Relaxed structures: P6/mmm TaB2(0001) on P-3m1 SrMg2N2(0001)

4 cells of TaB2(0001) on 3 of SrMg2N2(0001), with [2-1-10] along [1-100]; the film is strained by +1.2% and +1.2% in the plane and −0.7% along its normal. The learned potential PET-MAD placed the film on the substrate, for up to three pairs of terminations. DFT then relaxed up to 6 Å on each side of the interface, with the rest of the substrate held and the rest of the film rigid, and the same atoms of each slab alone.

The interface (32 B, 18 Mg, 18 N, 9 Sr and 16 Ta atoms), relaxed in r2SCAN+rVV10:
93
Lattice="0 6.24 0 -5.404 -3.12 0 0 0 44.8" pbc="T T F"
Mg -3.603 -2.079 6.686
Mg -1.802 1.041 6.686
Mg -0.001 4.161 6.686
N -1.802 -1.041 7.27
N -3.603 2.079 7.27
N 0 2.079 7.27
Sr -5.395 -3.114 9.039
Sr -3.594 0.006 9.039
Sr -1.792 3.126 9.039
N -5.402 1.04 10.83
N -1.799 1.04 10.83
N -3.601 4.16 10.83
Mg -1.801 -1.04 11.38
Mg -3.603 2.08 11.38
Mg 0 2.08 11.38
Mg -3.603 -2.08 13.034
Mg -1.801 1.04 13.034
Mg 0 4.16 13.034
N -1.801 -1.04 13.595
N -3.603 2.08 13.595
N 0 2.08 13.595
Sr -3.603 0 15.374
Sr 0 0 15.374
Sr -1.801 3.12 15.374
N -3.603 -2.08 17.152
N -1.801 1.04 17.152
N 0 4.16 17.152
Mg -1.801 -1.04 17.713
Mg -3.603 2.08 17.713
Mg 0 2.08 17.713
Mg -3.603 -2.08 19.381
Mg -5.4 1.041 19.375
Mg -1.8 1.036 19.375
N -3.599 2.08 19.934
N 0 2.08 19.933
N -1.799 5.197 19.934
Sr -3.597 0.01 21.726
Sr -1.777 3.106 21.704
Sr -0.005 6.23 21.727
N -3.606 -2.078 23.431
N -5.387 1.027 23.425
N -1.782 1.031 23.424
Mg -5.346 -1.074 24.119
Mg -3.566 2.168 24.103
Mg -1.859 5.125 24.103
Ta -3.788 -1.971 26.745
Ta -1.087 -0.363 26.839
Ta -3.83 1.126 26.839
Ta -1.123 2.73 26.825
B -4.711 -0.412 28.308
B -2.906 -0.41 28.303
B -2.011 1.166 28.307
B -0.196 1.168 28.308
B -4.7 2.724 28.303
B -2.916 2.719 28.301
B -2.01 4.288 28.301
B -0.213 4.281 28.307
Ta -3.807 -1.96 29.954
Ta -1.105 -0.397 29.959
Ta -3.81 1.158 29.959
Ta -1.108 2.721 29.959
B -4.709 -0.4 31.598
B -2.907 -0.4 31.598
B -2.007 1.16 31.598
B -0.205 1.16 31.598
B -4.709 2.72 31.598
B -2.907 2.72 31.598
B -2.007 4.28 31.598
B -0.205 4.28 31.598
Ta -3.808 -1.96 33.242
Ta -1.106 -0.4 33.242
Ta -3.808 1.16 33.242
Ta -1.106 2.72 33.242
B -4.709 -0.4 34.867
B -2.908 -0.401 34.867
B -2.007 1.16 34.867
B -0.206 1.159 34.867
B -4.709 2.719 34.867
B -2.908 2.719 34.867
B -2.007 4.279 34.867
B -0.206 4.279 34.867
Ta -3.808 -1.963 36.487
Ta -1.106 -0.403 36.487
Ta -3.808 1.157 36.487
Ta -1.106 2.717 36.487
B -4.708 -0.401 38.099
B -2.907 -0.403 38.099
B -2.006 1.159 38.099
B -0.205 1.157 38.099
B -4.708 2.719 38.099
B -2.907 2.717 38.099
B -2.006 4.279 38.099
B -0.205 4.277 38.099

The strained slab of P6/mmm TaB2(0001) alone (32 B and 16 Ta atoms), relaxed in r2SCAN+rVV10:
48
Lattice="0 6.24 0 -5.404 -3.12 0 0 0 25.6" pbc="T T F"
Ta -3.777 -1.977 7.2
Ta -1.075 -0.417 7.2
Ta -3.777 1.143 7.2
Ta -1.075 2.703 7.2
B -4.677 -0.416 8.678
B -2.877 -0.418 8.678
B -1.975 1.144 8.678
B -0.175 1.142 8.678
B -4.677 2.704 8.678
B -2.877 2.702 8.678
B -1.975 4.264 8.678
B -0.175 4.262 8.678
Ta -3.777 -1.977 10.336
Ta -1.075 -0.417 10.336
Ta -3.777 1.143 10.336
Ta -1.075 2.703 10.336
B -4.678 -0.417 11.975
B -2.876 -0.417 11.975
B -1.976 1.143 11.975
B -0.174 1.143 11.975
B -4.678 2.703 11.975
B -2.876 2.703 11.975
B -1.976 4.263 11.975
B -0.174 4.263 11.975
Ta -3.777 -1.977 13.618
Ta -1.075 -0.417 13.618
Ta -3.777 1.143 13.618
Ta -1.075 2.703 13.618
B -4.678 -0.417 15.244
B -2.877 -0.418 15.244
B -1.976 1.142 15.244
B -0.175 1.142 15.244
B -4.678 2.703 15.244
B -2.877 2.702 15.244
B -1.976 4.263 15.244
B -0.175 4.262 15.244
Ta -3.777 -1.98 16.864
Ta -1.075 -0.42 16.864
Ta -3.777 1.14 16.864
Ta -1.075 2.7 16.864
B -4.677 -0.418 18.476
B -2.876 -0.42 18.475
B -1.975 1.142 18.476
B -0.174 1.14 18.475
B -4.677 2.702 18.476
B -2.876 2.7 18.475
B -1.975 4.262 18.476
B -0.174 4.26 18.475

The interface (32 B, 18 Mg, 18 N, 9 Sr and 16 Ta atoms), relaxed in r2SCAN+rVV10:
93
Lattice="0 6.24 0 -5.404 -3.12 0 0 0 44.8" pbc="T T F"
Mg -3.603 -2.079 6.87
Mg -1.802 1.041 6.87
Mg -0.001 4.161 6.87
N -1.802 -1.041 7.455
N -3.603 2.079 7.455
N 0 2.079 7.455
Sr -5.395 -3.114 9.224
Sr -3.594 0.006 9.224
Sr -1.792 3.126 9.224
N -5.402 1.04 11.015
N -1.799 1.04 11.015
N -3.601 4.16 11.015
Mg -1.801 -1.04 11.564
Mg -3.603 2.08 11.564
Mg 0 2.08 11.564
Mg -3.603 -2.08 13.218
Mg -1.801 1.04 13.218
Mg 0 4.16 13.218
N -1.801 -1.04 13.78
N -3.603 2.08 13.78
N 0 2.08 13.78
Sr -3.603 0 15.559
Sr 0 0 15.559
Sr -1.801 3.12 15.559
N -3.603 -2.08 17.337
N -1.801 1.04 17.337
N 0 4.16 17.337
Mg -1.801 -1.04 17.898
Mg -3.603 2.08 17.898
Mg 0 2.08 17.898
Mg -1.802 1.04 19.565
Mg -3.602 4.159 19.565
Mg 0 4.161 19.565
N -1.802 -1.04 20.088
N -3.603 2.08 20.088
N 0 2.08 20.086
Sr -5.403 -3.111 21.918
Sr -3.61 -0.005 21.917
Sr -1.791 3.114 21.919
N -3.604 -2.079 23.541
N -5.402 1.038 23.533
N -1.798 1.04 23.531
Mg -1.8 -1.038 24.296
Mg -3.602 2.077 24.296
Mg -0.002 2.081 24.379
B -3.569 -1.028 26.641
B -4.464 0.517 26.643
B -0.862 0.516 26.643
B -1.773 2.091 26.643
B -4.481 3.634 26.64
B -0.88 3.638 26.642
B -3.572 2.082 26.707
B -1.772 5.2 26.708
Ta -5.372 -1.039 28.323
Ta -2.663 0.527 28.308
Ta -5.374 2.071 28.308
Ta -2.681 3.646 28.308
B -3.572 -1.038 29.904
B -4.472 0.521 29.905
B -0.869 0.521 29.905
B -3.572 2.082 29.913
B -1.771 2.082 29.905
B -4.473 3.64 29.904
B -0.871 3.641 29.905
B -1.771 5.201 29.913
Ta -5.374 -1.039 31.538
Ta -2.672 0.521 31.538
Ta -5.374 2.081 31.538
Ta -2.672 3.641 31.538
B -3.572 -1.039 33.181
B -4.473 0.521 33.181
B -0.87 0.521 33.181
B -3.572 2.081 33.181
B -1.771 2.081 33.181
B -4.473 3.641 33.181
B -0.87 3.641 33.181
B -1.771 5.201 33.181
Ta -5.375 -1.041 34.817
Ta -2.673 0.519 34.817
Ta -5.375 2.079 34.817
Ta -2.673 3.639 34.817
B -3.574 -1.041 36.491
B -4.475 0.521 36.492
B -0.872 0.519 36.491
B -3.574 2.079 36.491
B -1.773 2.081 36.492
B -4.475 3.641 36.492
B -0.872 3.639 36.491
B -1.773 5.201 36.492
Ta -5.373 -1.04 38.033
Ta -2.671 0.52 38.033
Ta -5.373 2.08 38.033
Ta -2.671 3.64 38.033

The strained slab of P6/mmm TaB2(0001) alone (32 B and 16 Ta atoms), relaxed in r2SCAN+rVV10:
48
Lattice="0 6.24 0 -5.404 -3.12 0 0 0 25.6" pbc="T T F"
B -3.571 -1.037 7.11
B -4.472 0.521 7.11
B -0.868 0.523 7.11
B -3.571 2.083 7.11
B -1.77 2.081 7.11
B -4.472 3.641 7.11
B -0.869 3.642 7.11
B -1.77 5.201 7.11
Ta -5.372 -1.038 8.753
Ta -2.67 0.522 8.753
Ta -5.372 2.082 8.753
Ta -2.67 3.642 8.753
B -3.571 -1.039 10.346
B -4.471 0.523 10.346
B -0.869 0.521 10.346
B -3.571 2.081 10.346
B -1.769 2.083 10.346
B -4.471 3.643 10.346
B -0.869 3.641 10.346
B -1.769 5.203 10.346
Ta -5.372 -1.038 11.981
Ta -2.67 0.522 11.981
Ta -5.372 2.082 11.981
Ta -2.67 3.642 11.981
B -3.571 -1.038 13.624
B -4.472 0.522 13.624
B -0.869 0.522 13.624
B -3.571 2.082 13.624
B -1.77 2.082 13.624
B -4.472 3.642 13.624
B -0.869 3.642 13.624
B -1.77 5.202 13.624
Ta -5.373 -1.04 15.26
Ta -2.671 0.52 15.26
Ta -5.373 2.08 15.26
Ta -2.671 3.64 15.26
B -3.572 -1.04 16.934
B -4.474 0.521 16.935
B -0.87 0.52 16.934
B -3.572 2.08 16.934
B -1.772 2.081 16.935
B -4.474 3.641 16.935
B -0.87 3.64 16.934
B -1.772 5.201 16.935
Ta -5.372 -1.04 18.476
Ta -2.67 0.52 18.476
Ta -5.372 2.08 18.476
Ta -2.67 3.64 18.476
